Relaxed point defects in Be2MoWN4 (Pmn21)

Each is one defect in a periodic cell, named by the atoms that it adds and removes. Nearby atoms may have rearranged, and its site needn't be the most stable one. Unless it was free, the lattice is the bulk crystal's, which may come from another functional.

One interstitial H atom (Be16HMo8N32W8), relaxed in r2SCAN with the lattice free:
65
Lattice="0 -4.9326 -10.08 -5.7116 -0.0017 10.0808 0 0.0034 -20.1616" pbc="T T T"
N -2.842 -4.547 -24.426
Mo -1.417 -3.715 -23.019
N -2.843 -4.545 -21.775
N -1.415 -2.049 -21.772
Be -2.867 -4.569 -20.157
Be -0.269 -4.36 -20.215
Be -1.441 -2.016 -20.154
N -2.849 -2.913 -19.376
N -0.001 -2.889 -19.381
W -1.42 -3.713 -17.951
W -4.268 -3.729 -17.946
N -2.843 -2.902 -16.727
N -1.413 -0.414 -16.738
Be -5.695 -2.898 -15.107
Be -2.841 -2.898 -15.107
Be -1.413 -0.427 -15.121
N -5.696 -4.548 -14.341
N -2.84 -4.548 -14.341
N -4.268 -2.057 -14.333
N -1.409 -2.058 -14.332
Mo -4.268 -3.714 -12.937
Mo -1.408 -3.717 -12.938
W -2.84 -1.239 -12.927
N -5.692 -4.545 -11.692
N -2.845 -4.545 -11.692
N -4.268 -2.054 -11.695
N -1.409 -2.051 -11.691
Be -2.556 -4.362 -10.134
Be -4.268 -2.065 -10.078
Be -1.384 -2.017 -10.073
N -2.823 -2.89 -9.3
N -4.268 -0.416 -9.306
N -1.421 -0.395 -9.317
W -4.268 -3.715 -7.897
W -1.405 -3.715 -7.87
Mo -5.696 -1.24 -7.893
Mo -2.84 -1.24 -7.893
N -5.697 -2.907 -6.654
N -2.84 -2.907 -6.654
N -1.412 -0.416 -6.657
N -4.268 -0.425 -6.647
Be -5.693 -2.902 -5.033
Be -2.843 -2.902 -5.033
Be -4.268 -0.431 -5.031
Be -1.412 -0.429 -5.04
N -5.694 -4.551 -4.264
N -1.415 -2.06 -4.251
N -4.268 -2.061 -4.248
Mo -4.268 -3.724 -2.858
W -5.698 -1.242 -2.845
W -2.838 -1.242 -2.845
N -5.694 -4.549 -1.613
N -4.268 -2.055 -1.605
H -4.268 -0.348 -0.232
Be -5.669 -4.573 0.005
Be -4.268 -2.33 -0.021
N -5.687 -2.917 0.786
N -4.268 -0.413 0.803
N -1.404 -0.396 0.764
Mo -5.692 -1.241 2.174
Mo -2.844 -1.241 2.174
N -5.694 -2.906 3.435
N -4.268 -0.409 3.414
Be -4.268 -0.429 5.035
W -5.697 -1.242 7.235
